Relaxed structures from a DFT study of one NO molecule in hydrogenated amorphous silicon nitride (SiN:H) with 20% H (modelled as Si44N62H26)

They can include metastable forms, forms that only their symmetry keeps from distorting, and reference structures, such as a clean host or a free molecule. Many lattices were held, and may come from another functional. Learned potentials proposed many of the starting structures, and made any amorphous part.

A cell of the film with one added NO (26 H, 63 N, 1 O and 44 Si atoms, net moment 1 μB), relaxed in r2SCAN+rVV10:
134
Lattice="11.0568 -0.1076 -0.2274 -0.1073 10.9765 0.3192 -0.229 0.3193 11.3428" pbc="T T T"
Si 3.029 9.102 0.362
H 2.937 6.752 0.493
N 1.81 1.23 0.562
N 5.545 1.523 0.773
N 3.569 7.496 0.806
N 4.352 10.071 0.802
N 8.619 0.911 1.039
Si 4.72 3.005 0.984
N 6.076 4.116 1.026
N 8.863 4.023 1.065
H 1.263 4.465 1.202
Si 0.715 10.861 1.22
N 0.752 3.613 1.437
N 1.787 9.528 1.492
Si 6.964 0.974 1.592
Si 1.907 2.376 1.814
H 10.12 8.818 1.829
Si 10.332 3.937 1.946
N 3.398 3.209 2.045
N 10.965 0.163 2.149
Si 7.443 3.734 2.081
N 10.732 8.056 2.105
H 6.584 6.452 2.303
N 6.566 10.354 2.347
H 5.075 5.25 2.36
Si 9.542 1.065 2.523
Si 3.85 7.18 2.528
Si 4.909 10.006 2.472
H 7.312 9.702 2.551
N 7.059 2.152 2.849
N 10.639 5.379 2.789
Si 1.274 8.603 2.82
N 4.281 5.575 2.922
N 9.923 2.699 3.093
N 2.275 7.266 3.131
N 4.461 0.241 3.24
Si 10.132 6.955 3.206
N 4.878 8.422 3.222
N 1.955 1.513 3.321
Si 3.445 4.193 3.492
N 7.845 4.604 3.521
Si 7.229 6.188 3.602
N 8.542 7.316 3.673
Si 0.932 0.216 3.78
N 8.767 0.384 3.944
Si 3.487 1.398 4.056
H 2.258 7.045 4.122
Si 9.118 3.616 4.343
N 1.264 9.525 4.293
H 5.028 11.03 4.325
Si 7.39 1.435 4.433
N 1.955 4.53 4.366
N 4.235 2.995 4.521
Si 0.459 5.363 4.502
Si 5.625 8.252 4.836
N 6.118 6.604 4.927
N 0.23 7.044 4.884
H 1.91 3.779 5.061
N 10.304 4.479 5.273
Si 8.527 7.983 5.273
N 0.305 0.466 5.405
N 8.185 2.627 5.366
N 7.125 9.008 5.388
N 6.154 0.626 5.544
N 9.899 8.982 5.501
N 3.135 0.648 5.569
Si 0.504 8.603 5.629
Si 9.635 10.691 5.551
H 3.597 8.953 5.77
N 4.577 8.839 6.045
Si 4.708 3.713 6.06
H 3.802 4.864 6.126
N 8.395 6.524 6.251
Si 4.569 0.891 6.524
N 6.286 4.357 6.453
Si 6.719 6.061 6.495
Si 9.644 5.398 6.597
Si 7.022 10.277 6.554
Si 1.596 10.993 6.713
Si 7.585 3.29 6.822
N 8.619 10.858 6.918
N 1.088 3.422 7.13
N 1.434 9.179 7.092
N 4.446 2.462 7.248
H 0.798 5.83 7.549
N 8.771 4.281 7.554
N -0.137 6.196 7.7
Si 4.739 9.188 7.748
N 7.364 1.942 7.834
N 1.655 0.765 7.93
Si 8.799 0.939 7.923
H 10.056 1.708 7.887
H 3.903 5.52 7.852
N 6.209 6.789 8.027
N 6.418 9.708 8.051
N 4.037 10.716 8.064
O 0.725 3.473 8.242
H 9.338 3.772 8.226
H 0.754 1.002 8.335
N 3.7 8.027 8.527
H 9.193 8.347 8.603
Si 4.566 6.549 8.652
Si 2.01 8.561 8.743
Si 4.123 2.866 8.918
H 3.052 3.859 9.004
N 9.044 7.426 9.021
Si 10.51 6.526 9.079
Si 2.835 11.185 9.206
Si 6.813 2.249 9.424
Si 7.385 7.117 9.385
N 5.611 3.471 9.584
N 0.898 7.545 9.657
Si 6.976 10.197 9.667
N 3.625 1.442 9.844
N 8.542 11.11 9.778
N 6.232 0.611 9.992
N 2.344 9.767 10.047
N 8.212 2.87 10.206
N 10.158 5.189 10.151
N 7.391 5.617 10.283
N 4.665 6.014 10.273
N 6.858 8.576 10.306
H -0.098 4.697 10.579
Si 5.875 4.881 10.645
H 0.86 7.937 10.6
H 10.387 1.72 10.746
Si 8.649 4.517 10.7
Si 8.958 1.393 10.757
Si 4.803 0.752 10.928
H 2.023 1.724 11.002
H 4.438 6.73 10.978
H 3.764 3.628 11.09
H 6.948 8.442 11.315
H 10.611 10.603 11.295

A cell of the film with one added NO (26 H, 63 N, 1 O and 44 Si atoms, net moment 1 μB), relaxed in r2SCAN+rVV10:
134
Lattice="11.0568 -0.1076 -0.2274 -0.1073 10.9765 0.3192 -0.229 0.3193 11.3428" pbc="T T T"
Si 3.028 9.098 0.363
H 2.931 6.749 0.497
N 1.814 1.227 0.562
N 5.543 1.52 0.773
N 3.566 7.492 0.808
N 4.353 10.065 0.802
N 8.617 0.909 1.038
Si 4.715 3.001 0.983
N 6.07 4.114 1.024
N 8.857 4.022 1.063
H 1.255 4.455 1.181
Si 0.716 10.86 1.22
N 0.746 3.607 1.434
N 1.786 9.527 1.492
Si 6.962 0.972 1.591
Si 1.904 2.375 1.813
H 10.116 8.833 1.846
Si 10.328 3.938 1.942
N 3.394 3.21 2.045
N 10.964 0.165 2.148
Si 7.437 3.733 2.077
N 10.726 8.064 2.105
H 6.576 6.458 2.302
N 6.564 10.352 2.348
H 5.07 5.248 2.368
Si 9.54 1.067 2.522
Si 3.846 7.179 2.53
Si 4.908 10.004 2.472
H 7.31 9.7 2.552
N 7.055 2.15 2.847
N 10.642 5.386 2.774
Si 1.271 8.604 2.82
N 4.275 5.574 2.928
N 9.917 2.702 3.09
N 2.27 7.266 3.131
N 4.458 0.239 3.239
Si 10.128 6.956 3.201
N 4.875 8.421 3.223
N 1.953 1.513 3.321
Si 3.438 4.191 3.494
N 7.833 4.604 3.515
Si 7.223 6.19 3.6
N 8.538 7.315 3.673
Si 0.93 0.217 3.78
N 8.765 0.385 3.943
Si 3.485 1.397 4.056
H 2.249 7.043 4.121
Si 9.107 3.619 4.337
N 1.262 9.526 4.293
H 5.024 11.027 4.325
Si 7.386 1.435 4.431
N 1.944 4.524 4.367
N 4.231 2.994 4.522
Si 0.446 5.361 4.496
Si 5.623 8.253 4.836
N 6.115 6.605 4.927
N 0.228 7.044 4.882
H 1.887 3.755 5.041
N 10.282 4.489 5.255
Si 8.524 7.982 5.273
N 0.304 0.468 5.405
N 8.177 2.628 5.362
N 7.124 9.009 5.388
N 6.15 0.625 5.544
N 9.896 8.983 5.5
Si 9.634 10.691 5.549
N 3.131 0.647 5.569
Si 0.502 8.603 5.626
H 3.595 8.95 5.773
N 4.575 8.839 6.045
Si 4.705 3.713 6.06
H 3.798 4.862 6.126
N 8.391 6.525 6.254
Si 4.565 0.888 6.524
N 6.281 4.358 6.454
Si 6.716 6.062 6.495
Si 9.64 5.392 6.587
Si 7.021 10.278 6.554
Si 1.593 10.992 6.715
Si 7.58 3.29 6.82
N 8.62 10.862 6.918
N 1.432 9.177 7.09
N 4.444 2.461 7.25
O 1.181 3.485 7.176
H 0.803 5.854 7.529
N 8.767 4.28 7.552
N -0.142 6.179 7.698
Si 4.739 9.186 7.748
N 7.364 1.941 7.834
N 1.652 0.758 7.932
Si 8.803 0.944 7.921
H 10.06 1.725 7.885
H 3.897 5.515 7.858
N 6.205 6.788 8.028
N 6.418 9.708 8.051
N 4.034 10.713 8.064
H 9.334 3.773 8.226
H 0.759 1.028 8.334
N 0.989 3.559 8.327
N 3.698 8.024 8.525
H 9.195 8.342 8.607
Si 4.562 6.546 8.653
Si 2.008 8.559 8.741
Si 4.131 2.855 8.922
H 3.057 3.85 9.023
N 9.044 7.42 9.022
Si 10.51 6.517 9.076
Si 2.831 11.18 9.207
Si 6.816 2.245 9.424
Si 7.384 7.115 9.384
N 5.614 3.466 9.587
N 0.896 7.54 9.65
Si 6.979 10.196 9.666
N 3.627 1.435 9.844
N 8.546 11.113 9.775
N 6.235 0.608 9.993
N 2.343 9.762 10.047
N 10.156 5.182 10.148
N 8.214 2.868 10.204
N 7.388 5.614 10.282
N 4.661 6.011 10.274
N 6.862 8.576 10.305
H -0.103 4.68 10.562
Si 5.873 4.88 10.645
H 0.856 7.931 10.594
H 10.389 1.72 10.749
Si 8.646 4.515 10.698
Si 8.96 1.392 10.758
Si 4.804 0.746 10.929
H 2.012 1.73 10.997
H 4.433 6.725 10.98
H 3.759 3.621 11.088
H 6.957 8.442 11.314
H 10.612 10.603 11.294

A cell of the film with one added NO (26 H, 63 N, 1 O and 44 Si atoms, net moment 1 μB), relaxed in r2SCAN+rVV10:
134
Lattice="11.0568 -0.1076 -0.2274 -0.1073 10.9765 0.3192 -0.229 0.3193 11.3428" pbc="T T T"
Si 3.021 9.119 0.364
H 2.918 6.767 0.493
N 1.8 1.235 0.551
N 5.537 1.529 0.779
N 3.555 7.507 0.807
N 4.352 10.076 0.801
N 8.61 0.91 1.048
Si 4.713 3.011 0.984
N 6.074 4.119 1.031
N 8.861 4.016 1.076
Si 0.7 10.863 1.231
H 1.279 4.49 1.291
N 0.758 3.622 1.434
N 1.788 9.547 1.508
Si 6.954 0.974 1.597
Si 1.907 2.376 1.813
H 10.116 8.829 1.884
Si 10.33 3.931 1.954
N 3.393 3.213 2.051
Si 7.439 3.73 2.087
N 10.732 8.054 2.114
N 10.945 0.139 2.163
H 6.586 6.452 2.311
H 5.073 5.249 2.378
N 6.564 10.352 2.35
Si 9.532 1.058 2.533
Si 3.845 7.181 2.528
H 7.313 9.698 2.535
Si 4.909 10.001 2.471
N 10.655 5.374 2.792
Si 1.275 8.603 2.824
N 7.054 2.149 2.856
N 4.273 5.576 2.932
N 9.922 2.692 3.099
N 2.268 7.26 3.13
N 4.465 0.234 3.243
Si 10.14 6.946 3.215
N 4.876 8.418 3.225
N 1.962 1.486 3.3
Si 3.442 4.19 3.503
N 7.843 4.598 3.526
Si 7.234 6.184 3.608
N 8.55 7.308 3.682
Si 0.927 0.205 3.78
N 8.76 0.379 3.953
Si 3.491 1.393 4.051
H 2.246 7.036 4.12
Si 9.113 3.609 4.349
N 1.269 9.517 4.301
H 5.033 11.022 4.327
Si 7.385 1.43 4.44
N 1.95 4.514 4.393
N 4.238 2.991 4.52
Si 0.45 5.348 4.519
Si 5.629 8.248 4.841
N 6.127 6.601 4.934
N 0.235 7.033 4.906
H 1.904 3.754 5.08
N 10.293 4.468 5.272
Si 8.534 7.971 5.284
N 0.306 0.465 5.403
N 8.178 2.621 5.372
N 7.131 8.998 5.399
N 6.155 0.617 5.546
N 9.903 8.978 5.508
N 3.135 0.654 5.569
Si 0.508 8.601 5.633
Si 9.634 10.687 5.556
H 3.602 8.955 5.772
N 4.579 8.837 6.05
Si 4.715 3.711 6.059
H 3.808 4.86 6.126
N 8.411 6.511 6.262
Si 4.575 0.892 6.523
N 6.289 4.357 6.456
Si 6.73 6.058 6.502
Si 9.653 5.363 6.606
Si 7.024 10.271 6.561
Si 1.599 10.999 6.711
Si 7.581 3.285 6.83
N 8.621 10.85 6.927
N 1.432 9.188 7.101
N 4.464 2.46 7.242
H 0.837 5.823 7.546
N 8.762 4.271 7.575
N -0.118 6.106 7.742
N 7.364 1.934 7.842
H 3.905 5.543 7.837
Si 4.738 9.196 7.753
N 1.645 0.801 7.92
Si 8.802 0.938 7.926
H 10.059 1.704 7.862
N 6.215 6.791 8.031
N 0.883 3.473 8.066
N 6.416 9.713 8.061
N 4.03 10.721 8.062
H 9.337 3.737 8.221
H 0.722 0.898 8.339
N 3.703 8.037 8.54
H 9.192 8.32 8.539
Si 4.57 6.556 8.652
Si 2.015 8.574 8.748
Si 2.94 0.231 8.887
Si 4.144 2.874 8.911
H 3.108 3.898 8.976
N 9.05 7.417 8.998
Si 10.517 6.523 9.095
O 0.7 3.335 9.217
Si 6.823 2.248 9.433
Si 7.392 7.118 9.385
N 5.628 3.474 9.589
N 0.895 7.56 9.656
Si 6.98 10.2 9.677
N 3.641 1.457 9.828
N 8.549 11.115 9.786
N 6.241 0.612 10.01
N 2.331 9.789 10.045
N 8.225 2.874 10.21
N 10.156 5.232 10.209
N 7.392 5.622 10.291
N 4.666 6.017 10.272
N 6.874 8.576 10.31
Si 5.877 4.884 10.649
H 0.831 7.981 10.585
Si 8.648 4.524 10.712
H -0.093 4.799 10.745
Si 8.953 1.394 10.77
H 10.381 1.711 10.788
Si 4.796 0.764 10.928
H 1.603 1.931 10.951
H 4.429 6.728 10.977
H 3.763 3.643 11.089
H 6.971 8.439 11.318
H 10.616 10.6 11.292

A cell of the film with one added NO (26 H, 63 N, 1 O and 44 Si atoms, net moment 1 μB), relaxed in r2SCAN+rVV10:
134
Lattice="11.0568 -0.1076 -0.2274 -0.1073 10.9765 0.3192 -0.229 0.3193 11.3428" pbc="T T T"
H 10.662 10.455 0.149
Si 3.014 9.141 0.36
H 2.983 6.77 0.482
N 1.782 1.284 0.581
N 5.553 1.559 0.769
N 3.566 7.542 0.817
N 4.335 10.113 0.814
N 8.637 0.953 1.044
Si 4.723 3.04 0.988
N 6.078 4.151 1.028
N 8.87 4.052 1.068
H 1.283 4.539 1.288
Si 0.689 10.93 1.285
N 0.768 3.675 1.462
N 1.751 9.577 1.471
Si 6.975 1.013 1.588
Si 1.911 2.428 1.832
H 10.117 8.849 1.801
Si 10.333 3.982 1.956
N 3.408 3.247 2.059
Si 7.445 3.771 2.081
N 10.731 8.107 2.118
N 10.971 0.222 2.213
H 6.582 6.497 2.3
N 6.571 10.39 2.332
H 5.07 5.294 2.378
Si 9.541 1.113 2.544
Si 3.848 7.226 2.536
Si 4.913 10.047 2.473
H 7.314 9.739 2.551
N 7.062 2.188 2.847
N 10.645 5.428 2.788
Si 1.269 8.658 2.823
N 4.272 5.619 2.935
N 9.919 2.744 3.1
N 2.274 7.323 3.139
N 4.464 0.28 3.243
Si 10.135 6.999 3.21
N 4.885 8.463 3.222
N 1.962 1.567 3.343
Si 3.446 4.232 3.508
N 7.842 4.647 3.515
Si 7.234 6.234 3.597
N 8.544 7.365 3.667
Si 0.945 0.271 3.822
H 5.133 0.085 4.013
N 8.764 0.427 3.953
Si 3.497 1.439 4.064
H 2.252 7.112 4.132
Si 9.11 3.658 4.344
N 1.273 9.572 4.307
Si 7.384 1.477 4.436
N 1.949 4.563 4.385
N 4.24 3.036 4.532
Si 0.448 5.4 4.51
Si 5.639 8.295 4.831
N 6.132 6.65 4.926
N 0.228 7.086 4.894
H 1.874 3.774 5.037
N 10.299 4.501 5.262
Si 8.539 8.021 5.273
N 0.31 0.508 5.439
N 8.167 2.675 5.366
N 7.138 9.05 5.388
N 6.144 0.668 5.538
N 9.905 9.028 5.521
N 3.136 0.683 5.573
Si 0.512 8.645 5.639
Si 9.636 10.737 5.563
H 3.611 9.013 5.752
N 4.589 8.893 6.03
Si 4.7 3.755 6.072
H 3.781 4.895 6.141
N 8.422 6.552 6.236
N 6.274 4.408 6.447
Si 4.57 0.933 6.525
Si 6.742 6.101 6.487
Si 7.022 10.327 6.544
Si 9.656 5.4 6.592
Si 1.604 11.036 6.741
Si 7.562 3.34 6.819
N 8.6 10.94 6.904
N 1.444 9.206 7.115
N 4.448 2.499 7.254
H 0.831 5.661 7.54
N 8.748 4.318 7.558
N -0.077 6.091 7.697
Si 4.755 9.232 7.732
N 7.333 1.995 7.832
N 1.679 0.851 7.938
Si 8.785 1.029 7.896
H 10.04 1.814 7.872
H 3.964 5.529 7.868
N 6.255 6.819 8.025
N 6.425 9.75 8.04
N 4.043 10.751 8.061
H 9.33 3.795 8.207
H 0.766 1.029 8.35
N 3.753 8.048 8.503
H 9.253 8.21 8.453
Si 4.616 6.575 8.651
Si 2.068 8.533 8.733
Si 2.949 0.23 8.888
Si 4.086 2.897 8.918
H 2.967 3.852 8.972
N 9.11 7.328 8.955
N 10.304 9.977 9.013
Si 10.592 6.447 9.069
N 8.624 0.228 9.446
Si 6.782 2.286 9.424
Si 7.45 7.116 9.362
N 5.578 3.51 9.586
N 1.054 7.382 9.616
Si 6.984 10.229 9.649
N 3.619 1.464 9.856
N 6.226 0.631 9.987
O 10.712 9.424 9.967
N 2.384 9.762 10.026
N 8.168 2.91 10.219
N 10.194 5.151 10.168
N 7.405 5.64 10.289
N 4.688 6.064 10.28
N 6.97 8.602 10.278
Si 5.883 4.915 10.649
H 1.09 7.682 10.592
H 10.381 1.842 10.685
Si 8.654 4.537 10.704
H -0.082 4.672 10.693
Si 8.964 1.465 10.763
Si 4.803 0.78 10.933
H 2.046 1.729 11.037
H 4.492 6.796 10.974
H 3.752 3.66 11.102
H 7.112 8.475 11.283

A cell of the film with one added NO (26 H, 63 N, 1 O and 44 Si atoms, net moment 1 μB), relaxed in r2SCAN+rVV10:
134
Lattice="11.0568 -0.1076 -0.2274 -0.1073 10.9765 0.3192 -0.229 0.3193 11.3428" pbc="T T T"
Si 3.015 9.078 0.374
H 2.916 6.724 0.498
N 1.786 1.197 0.558
N 5.532 1.488 0.786
N 3.549 7.465 0.816
N 4.346 10.035 0.81
Si 4.709 2.971 0.991
N 6.072 4.077 1.036
N 8.602 0.868 1.056
N 8.864 3.977 1.074
Si 0.692 10.822 1.243
H 1.286 4.463 1.345
N 0.76 3.592 1.443
N 1.784 9.509 1.521
Si 6.947 0.933 1.606
Si 1.902 2.337 1.82
H 10.112 8.781 1.871
Si 10.326 3.89 1.963
N 3.389 3.17 2.06
Si 7.437 3.69 2.09
N 10.728 8.011 2.115
N 10.937 0.097 2.175
H 6.577 6.412 2.316
H 5.067 5.208 2.386
N 6.557 10.311 2.359
Si 9.524 1.017 2.542
Si 3.838 7.14 2.536
H 7.307 9.657 2.544
Si 4.902 9.961 2.479
N 10.645 5.334 2.799
Si 1.268 8.562 2.834
N 7.05 2.11 2.863
N 4.266 5.534 2.939
N 9.915 2.652 3.106
N 2.263 7.219 3.139
Si 10.132 6.907 3.219
N 4.868 8.378 3.232
N 4.46 0.195 3.25
N 1.955 1.444 3.307
Si 3.437 4.148 3.511
N 7.839 4.56 3.528
Si 7.226 6.146 3.613
N 8.542 7.27 3.686
Si 0.92 0.163 3.791
N 8.752 0.34 3.963
Si 3.483 1.35 4.06
H 2.242 6.997 4.13
N 1.26 9.476 4.311
H 5.029 10.984 4.334
Si 7.378 1.393 4.448
Si 9.108 3.572 4.357
N 1.942 4.473 4.398
N 4.23 2.949 4.529
Si 0.442 5.311 4.526
Si 5.619 8.209 4.848
N 6.115 6.562 4.937
N 0.227 6.996 4.904
H 1.888 3.704 5.075
N 10.288 4.431 5.283
Si 8.523 7.935 5.288
N 0.299 0.425 5.413
N 8.172 2.585 5.379
N 7.121 8.96 5.404
N 9.894 8.938 5.515
N 3.127 0.61 5.575
N 6.147 0.579 5.554
Si 0.499 8.558 5.644
Si 9.627 10.647 5.564
H 3.592 8.913 5.78
Si 4.708 3.669 6.068
H 3.799 4.817 6.135
N 4.57 8.796 6.058
N 8.393 6.476 6.266
Si 4.565 0.849 6.531
N 6.281 4.318 6.463
Si 6.716 6.02 6.507
Si 9.639 5.339 6.61
Si 7.016 10.232 6.568
Si 1.591 10.956 6.723
Si 7.575 3.248 6.838
N 8.614 10.811 6.934
N 1.425 9.143 7.108
N 4.456 2.418 7.251
N 8.757 4.238 7.58
H 0.797 5.772 7.562
N -0.139 6.132 7.719
N 7.359 1.897 7.848
H 3.896 5.499 7.85
Si 4.729 9.154 7.761
N 1.641 0.75 7.931
Si 8.795 0.898 7.934
H 10.052 1.666 7.876
N 6.205 6.751 8.038
O 0.823 3.545 8.112
N 6.408 9.672 8.067
N 4.021 10.679 8.072
H 9.336 3.698 8.218
H 0.722 0.901 8.339
N 3.695 7.995 8.548
H 9.177 8.291 8.561
Si 4.561 6.515 8.661
Si 2.006 8.531 8.757
Si 4.135 2.829 8.918
H 3.101 3.854 8.985
N 9.038 7.385 9.014
Si 10.507 6.495 9.088
Si 2.822 11.164 9.217
N 0.712 3.331 9.256
Si 6.814 2.205 9.438
Si 7.38 7.077 9.394
N 5.62 3.43 9.596
N 0.891 7.513 9.669
Si 6.97 10.157 9.683
N 3.632 1.414 9.838
N 8.54 11.071 9.792
N 6.232 0.571 10.015
N 2.326 9.743 10.057
N 8.216 2.827 10.216
N 10.158 5.169 10.181
N 7.389 5.575 10.292
N 4.663 5.976 10.28
N 6.859 8.534 10.318
H 0.836 7.922 10.605
Si 8.644 4.474 10.709
Si 5.872 4.841 10.654
Si 8.944 1.348 10.778
H 10.371 1.668 10.798
H -0.088 4.812 10.819
Si 4.787 0.723 10.936
H 1.556 1.905 10.963
H 4.426 6.686 10.987
H 3.758 3.605 11.098
H 6.951 8.399 11.327
H 10.608 10.557 11.305

A cell of the film with one added NO (26 H, 63 N, 1 O and 44 Si atoms, net moment 1 μB), relaxed in r2SCAN+rVV10:
134
Lattice="10.9457 0.0126 0.1342 0.0137 10.8447 -0.291 0.1327 -0.2902 11.6509" pbc="T T T"
N 7.639 4.162 0.01
Si 2.059 7.414 -0.003
N 9.904 9.204 0.027
Si 4.76 0.763 0.105
N 3.561 6.462 0.231
N 4.499 4.025 0.289
N 9.449 6.445 0.368
N 6.516 6.564 0.421
N 0.955 3.114 0.497
H 1.933 2.78 0.552
Si 6.132 3.345 0.577
Si 7.951 5.661 0.829
H 7.996 0 0.987
Si 0.072 1.713 1.041
Si 10.164 7.878 1.125
N 5.039 8.717 1.225
N 1.177 0.364 1.291
N 0.965 7.544 1.325
Si 3.82 5.247 1.43
H 1.763 4.23 1.644
N 4.661 0.597 1.815
Si 5.87 7.342 1.826
H 3.211 2.643 1.982
N 2.423 4.768 2.24
Si 4.435 9.929 2.318
H 9.07 2.131 2.42
N 5.846 3.215 2.361
H 9.413 8.018 2.365
H 7.478 8.812 2.407
N 7.746 5.302 2.521
N 5.037 5.92 2.539
Si 4.423 2.148 2.602
N 10.072 2.073 2.613
N 2.797 9.52 2.638
Si 1.501 10.661 2.581
Si 1.618 8.196 2.807
N 6.95 8.114 2.943
H 8.583 5.001 3.018
N 0.417 9.405 3.088
Si 6.211 4.755 3.162
H 0.211 5.129 3.538
Si 1.689 5.153 3.716
N 1.258 1.199 3.851
N 2.064 6.908 3.908
N 5.21 10.12 3.871
Si 10.475 1.479 4.195
N 3.976 1.832 4.242
H 9.367 7.516 4.235
Si 6.252 8.837 4.343
N 9.308 0.163 4.459
H 4.851 7.014 4.47
Si 10.35 9.628 4.527
H 2.623 7.229 4.697
Si 2.348 2.127 4.882
N 2.065 3.887 4.913
N 6.241 4.686 4.915
Si 5.158 0.821 4.99
N 6.715 1.56 5.006
N 9.625 8.17 4.971
N 5.531 7.452 5.107
Si 7.923 0.343 5.523
H 8.859 4.31 5.487
N 7.32 9.55 5.455
Si 6.763 3.197 5.715
N 10.665 2.04 5.844
H 1.552 4.078 5.78
N 0.264 10.07 5.801
N 8.417 3.489 5.881
Si 6.35 6.187 5.943
H 3.057 9.646 5.953
N 0.729 6.491 6.098
Si 8.421 8.352 6.167
N 2.12 1.313 6.484
H 0.294 9.34 6.504
N 4.726 0.798 6.624
N 7.913 6.747 6.559
Si 0.481 0.795 6.703
Si 9.353 2.443 6.83
O 0.741 7.414 6.823
H 5.272 8.879 6.854
Si 3.227 0.081 6.961
N 8.432 0.939 7.07
H 9.928 5.221 7.073
N 6.076 3.187 7.343
H 2.958 6.386 7.308
N 5.604 5.927 7.455
N 8.935 9.067 7.621
Si 8.867 5.914 7.849
Si 5.25 1.813 7.943
N 5.193 8.72 7.854
H 9.874 3.07 8.034
H 1.05 5.199 8.131
Si 9.007 -0.132 8.345
N 3.142 6.608 8.29
N 10.601 0.542 8.403
Si 6.248 4.63 8.351
Si 4.788 7.154 8.404
H 8.533 8.582 8.426
H 7.771 2.411 8.519
N 3.34 -0.132 8.666
N 6.076 0.59 8.819
N 7.912 4.857 8.824
Si 5.006 10.127 8.8
H 10.255 7.579 8.867
N 4.098 2.425 9.128
N 9.709 6.756 9.109
Si 1.986 5.694 9.157
H 1.525 9.575 9.212
N 8.01 2.328 9.5
Si 2.943 1.262 9.609
N 1.359 1.935 9.61
N 8.362 10.559 9.736
Si 0.231 0.686 9.849
N 5.339 4.729 9.781
N 1.072 10.084 9.969
Si 7.155 0.98 10.082
Si 8.586 3.779 10.097
N 2.413 4.31 10.118
N 5.151 7.367 10.064
Si 4.045 3.735 10.233
N 10.352 4.182 10.265
N 1.101 6.567 10.387
Si 0.978 3.368 10.485
Si 10.407 5.945 10.491
N 5.27 9.933 10.511
Si 5.314 5.976 10.979
H 10.848 8.975 11.035
N 3.272 0.756 11.224
Si 4.631 8.534 11.213
N 2.904 8.694 11.313
Si 2.17 10.261 11.294
Si 9.158 10.356 11.288
N 10.216 0.922 11.448
N 6.237 1.517 11.46

A cell of the film with one added NO (26 H, 63 N, 1 O and 44 Si atoms, net moment 1 μB), relaxed in r2SCAN+rVV10:
134
Lattice="10.9457 0.0126 0.1342 0.0137 10.8447 -0.291 0.1327 -0.2902 11.6509" pbc="T T T"
N 7.635 4.159 0.002
Si 2.06 7.413 -0.019
N 9.896 9.201 0.024
Si 4.751 0.761 0.096
N 3.558 6.458 0.219
N 4.492 4.022 0.285
N 9.447 6.443 0.355
N 6.514 6.563 0.413
N 0.946 3.102 0.498
H 1.925 2.771 0.555
Si 6.127 3.343 0.572
Si 7.947 5.658 0.82
H 7.984 -0.004 0.982
Si 0.065 1.7 1.039
Si 10.163 7.874 1.117
N 5.042 8.716 1.216
N 1.172 0.353 1.285
N 0.967 7.548 1.307
Si 3.812 5.248 1.425
H 1.752 4.234 1.637
N 4.653 0.596 1.808
Si 5.865 7.337 1.822
H 3.204 2.648 1.98
N 2.406 4.78 2.229
Si 4.435 9.926 2.31
H 9.063 2.118 2.421
N 5.843 3.212 2.354
H 9.422 8.008 2.364
H 7.485 8.796 2.411
N 7.742 5.298 2.512
N 5.034 5.913 2.525
Si 4.418 2.148 2.595
N 10.066 2.058 2.611
N 2.8 9.513 2.621
Si 1.505 10.652 2.576
Si 1.625 8.18 2.8
N 6.945 8.104 2.943
H 8.579 4.996 3.01
N 0.43 9.395 3.099
Si 6.205 4.754 3.154
H 0.185 5.087 3.551
Si 1.669 5.159 3.707
N 1.257 1.187 3.852
N 2.048 6.896 3.899
N 5.21 10.12 3.863
Si 10.474 1.468 4.193
N 3.973 1.837 4.236
H 9.418 7.493 4.26
Si 6.246 8.832 4.339
N 9.316 0.146 4.461
Si 10.369 9.618 4.538
H 4.752 7.071 4.565
H 2.298 7.255 4.82
Si 2.344 2.131 4.877
N 2.043 3.892 4.913
N 6.235 4.683 4.906
Si 5.155 0.821 4.982
N 6.715 1.554 4.995
N 9.654 8.156 4.996
N 5.524 7.46 5.119
N 7.328 9.54 5.444
Si 7.922 0.334 5.513
H 8.854 4.305 5.479
Si 6.758 3.193 5.705
H 1.449 4.041 5.737
N 10.661 2.041 5.839
N 0.286 10.058 5.823
N 8.412 3.481 5.867
Si 6.348 6.185 5.932
H 3.088 9.675 5.898
Si 8.421 8.342 6.166
N 2.117 1.324 6.48
N 7.913 6.739 6.545
N 4.724 0.809 6.616
O 0.741 7.058 6.582
Si 0.483 0.802 6.704
H 11.01 9.447 6.729
Si 9.344 2.438 6.821
H 5.204 8.858 6.839
Si 3.226 0.086 6.943
H 9.92 5.19 7.044
N 1.505 7.876 6.95
N 8.424 0.934 7.061
N 6.077 3.186 7.337
H 3.146 6.06 7.339
N 5.609 5.922 7.448
N 8.954 9.071 7.607
Si 8.884 5.895 7.825
N 5.162 8.714 7.845
Si 5.247 1.814 7.936
H 9.86 3.065 8.027
H 1.038 5.192 8.112
Si 8.99 -0.129 8.344
Si 6.255 4.626 8.348
N 3.168 6.507 8.261
N 10.586 0.546 8.398
Si 4.794 7.146 8.399
H 8.66 8.545 8.432
H 7.766 2.406 8.512
N 3.331 -0.132 8.65
N 6.068 0.586 8.812
N 7.918 4.857 8.818
H 10.349 7.497 8.8
Si 4.994 10.126 8.79
N 4.091 2.424 9.119
N 9.718 6.751 9.086
Si 1.974 5.66 9.155
H 1.497 9.559 9.198
N 8.003 2.323 9.495
Si 2.935 1.258 9.597
N 1.349 1.927 9.605
N 8.351 10.555 9.731
Si 0.222 0.679 9.843
N 5.34 4.722 9.776
N 1.062 10.077 9.961
Si 7.145 0.977 10.076
Si 8.583 3.775 10.091
N 2.404 4.292 10.122
N 5.149 7.364 10.056
Si 4.043 3.728 10.231
N 10.349 4.175 10.263
N 1.103 6.568 10.363
Si 0.967 3.353 10.488
Si 10.401 5.942 10.477
N 5.265 9.933 10.501
Si 5.313 5.972 10.973
H 10.837 8.975 11.03
N 3.264 0.752 11.213
Si 4.633 8.533 11.204
N 2.905 8.69 11.295
Si 2.164 10.255 11.282
Si 9.147 10.351 11.284
N 10.207 0.916 11.444
N 6.228 1.516 11.453
